Relaxed structures from a DFT study of Zn on Ga's site at the Ga core of the 90° Shockley partial in GaP (F-43m)

They can include metastable forms and reference structures, such as a clean host or a free molecule. Learned potentials proposed many of the starting structures, and made any amorphous part.

The host after the guest has left (288 Ga and 288 P atoms), relaxed in r2SCAN:
576
Lattice="18.8726 -18.9398 0.0166 21.1277 18.9398 -0.0294 0 0 15.4207" pbc="T T T"
P 19.63 -16.176 0.034
Ga 21.835 -15.373 0.045
P 15.069 -13.018 0.02
P 21.739 -13.01 0.024
Ga 17.303 -12.226 0.022
Ga 23.932 -12.178 0.014
P 10.56 -9.853 0.03
P 17.277 -9.861 0.008
Ga 19.507 -9.072 0.006
Ga 28.375 -5.964 0.013
Ga 8.351 -5.75 0.037
P 34.834 -3.651 -0.006
P 28.439 -3.594 0.009
Ga 3.667 -2.742 0.041
Ga 1.041 0.4 0.042
P 34.072 2.713 0.012
Ga 36.3 3.56 0.002
P 22.684 5.935 -0.009
P 29.427 5.872 0.038
Ga 24.927 6.729 0.001
Ga 31.674 6.693 0.008
P 18.282 9.048 -0.005
P 24.977 9.103 0.003
Ga 13.875 9.807 0.017
Ga 20.494 9.857 -0.008
Ga 27.22 9.921 0.018
P 20.465 12.221 -0.006
P 27.232 12.309 0.01
Ga 16.049 12.939 -0.008
Ga 22.683 13.023 -0.003
P 22.575 15.384 -0.004
Ga 18.125 16.147 -0.012
P 8.367 -3.337 0.056
P 3.283 -0.393 0.117
P 7.266 2.873 0.052
Ga 29.408 3.482 0.09
P 13.853 12.154 0.063
Ga 30.659 -2.896 0.222
Ga 7.727 0.57 0.445
P 31.258 -0.603 0.753
Ga 10.033 0.561 1.439
P 33.323 -0.603 1.65
P 14.455 -0.396 1.84
Ga 23.403 0.411 1.843
P 10.461 2.862 1.843
P 18.422 -13.015 1.949
P 25.012 -12.938 1.947
Ga 13.912 -12.259 1.949
P 13.913 -9.875 1.94
P 20.611 -9.863 1.934
P 27.21 -9.845 1.915
Ga 16.158 -9.078 1.938
Ga 22.823 -9.064 1.934
Ga 29.435 -9.143 1.92
P 29.431 -6.807 1.928
P 16.205 -6.706 1.929
P 22.858 -6.706 1.921
Ga 11.736 -5.86 1.896
Ga 18.449 -5.919 1.923
Ga 25.074 -5.933 1.919
P 18.579 -3.554 1.916
P 25.169 -3.571 1.91
P 11.828 -3.495 1.853
Ga 33.751 -2.926 1.934
Ga 20.823 -2.75 1.907
Ga 27.383 -2.821 1.93
Ga 14.127 -2.742 1.888
P 27.706 -0.459 1.861
P 21.14 -0.395 1.885
Ga 16.709 0.381 1.875
Ga 37.746 0.406 1.913
P 16.994 2.737 1.891
P 23.688 2.764 1.898
Ga 32.832 3.436 1.94
Ga 19.221 3.544 1.898
Ga 25.969 3.531 1.913
Ga 12.661 3.577 1.865
P 32.788 5.839 1.927
P 12.736 5.929 1.895
P 19.34 5.905 1.911
P 26.049 5.906 1.923
Ga 14.946 6.679 1.91
Ga 21.564 6.714 1.916
Ga 8.347 6.758 1.883
P 14.973 9.03 1.936
P 21.61 9.078 1.921
P 28.336 9.08 1.945
Ga 17.175 9.826 1.923
Ga 23.839 9.881 1.926
P 17.146 12.184 1.928
P 23.821 12.247 1.926
Ga 19.343 12.994 1.922
Ga 26.053 13.066 1.932
P 19.233 15.355 1.915
Ga 21.426 16.167 1.921
P 21.097 18.528 1.937
P 16.313 -16.175 1.95
Ga 18.531 -15.373 1.961
Ga 20.64 -12.224 1.95
Ga 9.44 -9.015 1.958
P 9.464 -6.616 1.957
Ga 31.628 -6.063 2.034
P 4.845 -3.512 1.967
Ga 7.076 -2.629 2.003
P 4.036 2.772 1.966
Ga 6.188 3.666 1.954
Ga 28.305 6.687 1.967
Ga 4.341 0.408 2.07
P 30.483 2.658 2.068
P 31.588 -3.723 2.169
P 6.568 -0.32 2.263
Ga 29.857 0.368 2.376
P 11.102 -0.33 3.473
Ga 26.598 0.389 3.739
Ga 34.295 0.384 3.727
Ga 26.11 -9.104 3.849
P 26.117 -6.764 3.848
P 19.553 -6.717 3.846
Ga 21.776 -5.916 3.847
P 28.333 -3.768 3.844
P 21.898 -3.555 3.833
Ga 24.12 -2.764 3.833
Ga 17.473 -2.749 3.838
Ga 10.709 -2.642 3.771
P 17.755 -0.395 3.834
P 24.391 -0.405 3.804
P 36.59 -0.42 3.781
Ga 13.353 0.389 3.761
Ga 20.032 0.401 3.817
P 13.699 2.746 3.788
P 34.042 2.734 3.847
P 20.321 2.756 3.821
Ga 15.915 3.526 3.818
Ga 36.293 3.546 3.841
Ga 22.568 3.557 3.825
Ga 9.425 3.686 3.791
P 16.023 5.888 3.838
P 22.682 5.924 3.838
P 9.44 6.016 3.807
Ga 11.659 6.719 3.824
Ga 18.237 6.682 3.838
Ga 24.925 6.718 3.847
P 18.277 9.042 3.846
P 11.661 9.06 3.84
Ga 20.488 9.85 3.848
P 20.456 12.211 3.849
P 22.553 15.368 3.849
Ga 18.123 16.163 3.835
P 19.627 -16.177 3.895
Ga 21.829 -15.373 3.908
P 15.065 -13.031 3.873
P 21.731 -13.016 3.884
Ga 17.3 -12.236 3.874
Ga 23.929 -12.206 3.889
P 10.558 -9.862 3.88
P 17.28 -9.872 3.862
P 23.899 -9.859 3.867
Ga 19.509 -9.08 3.861
Ga 12.8 -9.044 3.865
P 12.831 -6.658 3.85
Ga 28.339 -6.09 3.855
Ga 15.092 -5.886 3.853
Ga 8.333 -5.766 3.888
P 34.839 -3.628 3.879
P 15.195 -3.515 3.854
P 8.338 -3.355 3.902
Ga 3.636 -2.758 3.888
Ga 1.025 0.4 3.897
P 27.066 2.72 3.865
P 7.236 2.905 3.884
P 29.42 5.864 3.922
Ga 31.674 6.681 3.862
P 24.971 9.092 3.851
Ga 13.88 9.788 3.871
Ga 27.213 9.908 3.866
P 13.867 12.127 3.918
P 27.217 12.295 3.859
Ga 16.047 12.952 3.862
Ga 22.671 13.01 3.851
P 3.232 -0.411 3.956
Ga 29.393 3.474 3.986
Ga 30.449 -2.923 4.099
Ga 7.616 0.591 4.205
P 29.881 -0.614 4.642
Ga 9.856 0.571 5.22
P 27.803 -0.603 5.504
P 33.422 -0.469 5.705
P 21.129 -0.396 5.738
Ga 23.366 0.421 5.739
Ga 37.711 0.393 5.733
P 16.998 2.746 5.747
P 10.482 2.819 5.683
Ga 19.227 3.54 5.749
Ga 12.686 3.567 5.729
P 12.736 5.922 5.746
P 16.29 -16.185 5.804
Ga 18.516 -15.386 5.819
P 18.413 -13.026 5.807
P 25.024 -12.972 5.822
Ga 13.946 -12.225 5.802
Ga 20.632 -12.233 5.811
P 13.93 -9.855 5.787
P 20.605 -9.872 5.793
P 27.212 -9.852 5.778
Ga 16.171 -9.069 5.785
Ga 22.816 -9.073 5.793
Ga 29.434 -9.13 5.789
Ga 9.437 -9.027 5.808
P 29.432 -6.789 5.801
P 16.217 -6.705 5.767
P 22.848 -6.718 5.778
P 9.447 -6.632 5.81
Ga 25.063 -5.958 5.776
Ga 18.458 -5.918 5.769
Ga 11.705 -5.819 5.777
P 4.795 -3.553 5.811
P 18.589 -3.556 5.752
P 25.138 -3.604 5.769
P 11.748 -3.425 5.766
Ga 27.347 -2.912 5.753
Ga 20.829 -2.751 5.757
Ga 33.734 -2.836 5.793
Ga 7.01 -2.692 5.826
Ga 14.068 -2.682 5.785
P 14.304 -0.324 5.818
Ga 16.62 0.396 5.763
P 4.043 2.769 5.823
P 23.666 2.771 5.761
Ga 32.913 3.541 5.813
Ga 6.218 3.618 5.837
Ga 25.933 3.555 5.766
P 19.342 5.905 5.764
P 26.035 5.92 5.782
P 32.837 5.909 5.789
Ga 8.354 6.745 5.752
Ga 14.947 6.681 5.771
Ga 21.566 6.705 5.766
Ga 28.289 6.705 5.823
P 14.973 9.031 5.797
P 21.605 9.068 5.774
P 28.326 9.086 5.8
Ga 17.179 9.82 5.775
Ga 23.832 9.862 5.779
P 17.153 12.174 5.779
P 23.801 12.226 5.779
Ga 19.345 13.002 5.776
Ga 26.028 13.03 5.783
P 19.232 15.365 5.768
Ga 21.428 16.173 5.779
P 21.092 18.534 5.791
Ga 31.637 -6.052 5.858
P 31.606 -3.708 5.947
Ga 4.255 0.4 5.894
P 30.677 2.702 5.93
P 6.434 -0.389 5.987
Ga 31.282 0.407 6.236
P 9.763 -0.385 7.407
Ga 10.405 -2.673 7.621
P 17.814 -0.406 7.635
P 24.542 -0.4 7.604
Ga 20.049 0.405 7.65
Ga 26.848 0.394 7.57
Ga 34.53 0.37 7.592
Ga 9.478 3.63 7.635
P 15.07 -13.025 7.732
P 21.741 -13.016 7.741
Ga 17.303 -12.231 7.734
Ga 23.938 -12.193 7.74
P 10.556 -9.854 7.739
P 17.281 -9.868 7.715
P 23.917 -9.84 7.721
Ga 12.802 -9.054 7.711
Ga 19.509 -9.075 7.717
Ga 26.131 -9.066 7.704
P 12.845 -6.675 7.68
P 19.554 -6.711 7.699
P 26.158 -6.712 7.706
Ga 28.377 -5.967 7.722
Ga 8.266 -5.872 7.743
Ga 15.105 -5.905 7.688
Ga 21.777 -5.909 7.702
P 34.835 -3.652 7.708
P 28.44 -3.597 7.719
P 15.231 -3.544 7.661
P 21.906 -3.545 7.686
Ga 17.498 -2.757 7.674
Ga 24.132 -2.748 7.687
P 36.734 -0.426 7.696
P 27.102 2.74 7.669
P 34.07 2.712 7.726
P 7.321 2.774 7.738
P 20.322 2.76 7.68
P 13.799 2.883 7.67
Ga 15.99 3.603 7.679
Ga 22.563 3.565 7.687
Ga 36.3 3.555 7.716
P 16.065 5.945 7.698
P 22.674 5.925 7.699
P 29.424 5.87 7.748
P 9.45 5.972 7.664
Ga 11.663 6.706 7.676
Ga 18.27 6.719 7.695
Ga 24.915 6.709 7.711
Ga 31.672 6.692 7.718
P 11.665 9.045 7.691
P 18.294 9.072 7.706
P 24.953 9.075 7.713
Ga 13.874 9.805 7.727
Ga 20.503 9.868 7.703
Ga 27.19 9.871 7.729
P 20.466 12.228 7.706
P 27.166 12.239 7.719
Ga 16.05 12.939 7.703
Ga 22.682 13.023 7.71
P 22.57 15.383 7.709
Ga 18.128 16.146 7.704
P 19.632 -16.18 7.75
Ga 21.838 -15.379 7.763
P 8.178 -3.514 7.755
Ga 3.659 -2.748 7.757
Ga 1.044 0.396 7.777
Ga 29.407 3.481 7.799
P 13.852 12.153 7.773
Ga 30.66 -2.898 7.933
P 3.292 -0.398 7.863
Ga 7.577 0.39 7.868
Ga 13.367 0.581 7.858
P 31.255 -0.603 8.465
Ga 11.169 0.591 8.978
P 33.318 -0.605 9.364
P 11.789 -3.433 9.488
Ga 23.414 0.413 9.539
P 10.547 2.83 9.536
P 13.914 -9.881 9.638
P 20.611 -9.864 9.645
P 27.212 -9.857 9.624
Ga 16.159 -9.084 9.639
Ga 22.822 -9.061 9.643
Ga 29.435 -9.145 9.63
P 29.431 -6.809 9.639
P 16.211 -6.715 9.618
P 22.857 -6.703 9.63
Ga 18.453 -5.922 9.622
Ga 25.072 -5.929 9.628
Ga 11.72 -5.82 9.58
P 18.592 -3.557 9.602
P 25.167 -3.566 9.62
Ga 33.75 -2.927 9.646
Ga 27.381 -2.82 9.639
Ga 14.139 -2.707 9.57
Ga 20.832 -2.746 9.606
P 27.7 -0.457 9.569
P 14.653 -0.391 9.573
P 21.158 -0.392 9.564
Ga 16.845 0.393 9.598
Ga 37.763 0.407 9.639
P 17.035 2.757 9.605
P 23.69 2.766 9.605
Ga 25.97 3.532 9.622
Ga 19.248 3.557 9.614
Ga 12.711 3.664 9.585
P 32.785 5.84 9.638
P 19.356 5.918 9.622
P 26.049 5.905 9.633
P 12.759 5.992 9.619
Ga 8.358 6.743 9.588
Ga 14.974 6.712 9.627
Ga 21.575 6.721 9.628
P 21.614 9.084 9.633
Ga 17.188 9.842 9.636
Ga 23.841 9.882 9.64
P 17.153 12.197 9.642
P 23.819 12.248 9.641
Ga 19.352 13.003 9.637
P 19.243 15.363 9.632
Ga 21.44 16.172 9.642
P 16.318 -16.176 9.665
Ga 18.538 -15.376 9.677
P 18.424 -13.018 9.661
P 25.038 -12.994 9.652
Ga 13.911 -12.263 9.655
Ga 20.641 -12.226 9.663
Ga 9.441 -9.019 9.673
P 9.457 -6.623 9.664
Ga 31.628 -6.064 9.745
P 4.839 -3.518 9.688
Ga 7.075 -2.671 9.733
P 4.071 2.76 9.672
Ga 32.828 3.436 9.651
Ga 6.247 3.59 9.656
Ga 28.305 6.684 9.68
P 14.984 9.055 9.65
P 28.334 9.076 9.657
Ga 26.05 13.058 9.652
P 21.124 18.532 9.678
Ga 4.473 0.407 9.77
P 30.48 2.659 9.78
P 31.587 -3.725 9.881
P 6.772 -0.32 9.949
Ga 29.851 0.369 10.087
P 11.353 -0.337 11.188
Ga 26.593 0.39 11.449
Ga 34.293 0.385 11.437
P 12.841 -6.667 11.518
Ga 15.105 -5.907 11.54
P 15.234 -3.546 11.508
P 21.895 -3.549 11.541
Ga 17.509 -2.757 11.528
Ga 24.118 -2.759 11.543
Ga 10.787 -2.633 11.468
P 17.893 -0.41 11.529
P 24.385 -0.4 11.514
P 36.588 -0.419 11.492
Ga 13.571 0.374 11.482
Ga 20.122 0.405 11.525
P 13.736 2.758 11.499
P 20.345 2.765 11.538
Ga 15.942 3.539 11.528
Ga 22.584 3.567 11.539
Ga 9.469 3.66 11.482
P 9.457 5.999 11.505
Ga 11.663 6.739 11.544
Ga 18.253 6.694 11.55
Ga 18.125 16.166 11.548
P 19.649 -16.178 11.604
Ga 21.854 -15.382 11.615
P 15.063 -13.029 11.581
P 21.741 -13.022 11.591
Ga 17.299 -12.234 11.582
Ga 23.939 -12.217 11.578
P 10.559 -9.86 11.594
P 17.278 -9.87 11.568
P 23.903 -9.866 11.566
Ga 19.507 -9.077 11.568
Ga 26.11 -9.102 11.552
Ga 12.803 -9.048 11.557
P 26.115 -6.763 11.556
P 19.551 -6.713 11.553
Ga 28.337 -6.089 11.565
Ga 21.772 -5.911 11.554
Ga 8.356 -5.748 11.602
P 28.33 -3.767 11.554
P 34.84 -3.625 11.591
P 8.387 -3.334 11.623
Ga 3.674 -2.745 11.62
Ga 1.117 0.404 11.614
P 27.065 2.721 11.577
P 34.042 2.735 11.557
P 7.294 2.854 11.611
Ga 36.294 3.548 11.55
P 16.043 5.901 11.551
P 22.692 5.933 11.552
P 29.419 5.866 11.635
Ga 24.933 6.727 11.559
Ga 31.673 6.683 11.575
P 11.662 9.075 11.558
P 18.288 9.053 11.559
P 24.98 9.102 11.564
Ga 13.883 9.795 11.586
Ga 20.499 9.861 11.562
Ga 27.222 9.921 11.578
P 13.869 12.133 11.631
P 20.47 12.224 11.564
P 27.235 12.311 11.574
Ga 16.049 12.956 11.575
Ga 22.687 13.025 11.569
P 22.582 15.385 11.57
P 3.371 -0.386 11.685
Ga 29.391 3.476 11.698
Ga 30.445 -2.922 11.81
Ga 7.811 0.561 11.997
P 29.875 -0.613 12.353
Ga 10.117 0.575 12.954
P 27.796 -0.602 13.216
P 11.855 -3.5 13.417
Ga 14.159 -2.75 13.449
P 33.416 -0.468 13.411
P 14.574 -0.413 13.429
Ga 16.8 0.387 13.443
Ga 37.725 0.399 13.428
P 10.489 2.872 13.411
Ga 12.69 3.581 13.423
Ga 8.358 6.752 13.441
P 16.295 -16.18 13.51
Ga 18.523 -15.382 13.523
P 18.414 -13.022 13.514
P 25.028 -12.958 13.516
Ga 13.945 -12.221 13.509
Ga 20.634 -12.231 13.514
P 13.929 -9.851 13.491
P 20.603 -9.869 13.499
P 27.214 -9.846 13.479
Ga 16.171 -9.069 13.494
Ga 22.815 -9.071 13.492
Ga 29.433 -9.121 13.504
Ga 9.444 -9.012 13.525
P 29.43 -6.782 13.513
P 16.216 -6.706 13.474
P 22.844 -6.715 13.485
P 9.473 -6.612 13.523
Ga 25.06 -5.957 13.484
Ga 11.747 -5.864 13.46
Ga 18.457 -5.918 13.48
P 18.592 -3.557 13.465
P 25.133 -3.603 13.48
P 4.868 -3.506 13.538
Ga 27.343 -2.912 13.464
Ga 33.732 -2.835 13.502
Ga 20.833 -2.749 13.472
P 21.15 -0.395 13.475
Ga 23.38 0.423 13.465
P 17.018 2.746 13.457
P 4.063 2.768 13.535
P 23.673 2.776 13.478
Ga 32.912 3.543 13.522
Ga 6.225 3.638 13.528
Ga 19.242 3.55 13.465
Ga 25.938 3.561 13.48
P 12.746 5.933 13.458
P 19.352 5.912 13.477
P 26.041 5.928 13.495
P 32.837 5.91 13.5
Ga 14.955 6.686 13.48
Ga 21.576 6.717 13.48
Ga 28.293 6.715 13.537
P 14.978 9.035 13.51
P 21.619 9.081 13.487
P 28.334 9.099 13.512
Ga 17.183 9.823 13.487
Ga 23.848 9.884 13.493
P 17.157 12.176 13.491
P 23.832 12.251 13.494
Ga 19.349 13.005 13.487
Ga 26.066 13.071 13.502
P 19.238 15.369 13.478
Ga 21.435 16.177 13.489
P 21.112 18.539 13.475
Ga 31.636 -6.049 13.57
Ga 7.105 -2.622 13.574
P 30.676 2.704 13.64
P 31.604 -3.706 13.657
Ga 4.417 0.409 13.655
P 6.662 -0.305 13.857
Ga 31.278 0.408 13.944
P 11.164 -0.314 15.001
Ga 10.743 -2.628 15.329
P 24.543 -0.401 15.329
Ga 13.413 0.39 15.285
Ga 26.849 0.393 15.287
Ga 34.53 0.371 15.292
P 23.914 -9.828 15.422
Ga 12.809 -9.061 15.424
Ga 26.131 -9.065 15.409
P 12.855 -6.689 15.398
P 19.549 -6.708 15.415
P 26.157 -6.711 15.414
Ga 15.113 -5.916 15.408
Ga 21.775 -5.912 15.414
P 15.243 -3.556 15.391
P 21.901 -3.546 15.404
Ga 17.506 -2.765 15.395
Ga 24.129 -2.75 15.402
P 17.824 -0.413 15.391
P 36.734 -0.425 15.387
Ga 20.056 0.404 15.391
P 27.104 2.741 15.382
P 13.707 2.751 15.357
P 20.325 2.761 15.397
Ga 15.924 3.524 15.381
Ga 22.568 3.573 15.402
Ga 9.433 3.691 15.353
P 16.031 5.886 15.403
P 9.445 6.017 15.369
Ga 11.666 6.711 15.386
Ga 18.243 6.687 15.404
P 11.668 9.049 15.402
